Relaxed point defects in La2Mg2Sb3 (C2/m)

Each is one defect in a periodic cell, named by the atoms that it adds and removes. Nearby atoms may have rearranged, and its site needn't be the most stable one. Unless it was free, the lattice is the bulk crystal's, which may come from another functional.

One interstitial H atom (HLa12Mg12Sb18, net moment 0.5 μB), relaxed in r2SCAN+rVV10 with the lattice free:
43
Lattice="-8.2806 -6.7829 0.0213 8.2792 -6.7813 -0.0189 9.1322 -0.001 11.0654" pbc="T T T"
Sb -1.997 -4.493 0.118
Sb 6.177 -6.797 0.345
Sb -2.102 -8.97 0.369
La 3.244 -6.755 1.778
Mg 0.311 -4.496 1.812
La 3.245 -2.233 1.777
La 3.42 -11.28 1.858
Mg 0.342 -9.002 1.904
Mg 8.623 -6.769 1.884
Mg 6.168 -9.165 2.04
Mg 6.251 -4.494 1.979
Mg -2.117 -6.597 2.071
H -2.628 -4.523 2.835
Sb 0.369 -11.277 3.608
Sb 0.329 -6.724 3.594
Sb 0.329 -2.267 3.592
Sb 4.17 -4.495 3.866
Sb 4.058 -8.945 3.96
Sb -4.234 -6.832 3.987
La 6.399 -11.281 5.005
La 6.496 -6.768 5.039
La 6.494 -2.222 5.037
La 2.667 -11.279 6.036
La 2.664 -6.721 6.02
La 2.663 -2.272 6.022
Sb 5.036 -9.028 7.193
Sb 13.315 -6.743 7.174
Sb 5.01 -4.497 7.177
Sb 0.557 -8.961 7.448
Sb 8.838 -6.812 7.43
Sb 8.813 -11.278 7.489
Mg 11.235 -6.79 9.049
Mg 2.955 -8.983 9.068
Mg 2.951 -4.497 9.079
Mg 8.9 -4.494 9.05
Mg 8.861 -9.024 9.236
La 5.966 -11.277 9.313
La 5.938 -6.762 9.268
Mg 0.581 -6.75 9.254
La 5.938 -2.23 9.264
Sb 11.3 -4.495 10.707
Sb 11.3 -9.037 10.766
Sb 3.019 -6.737 10.785
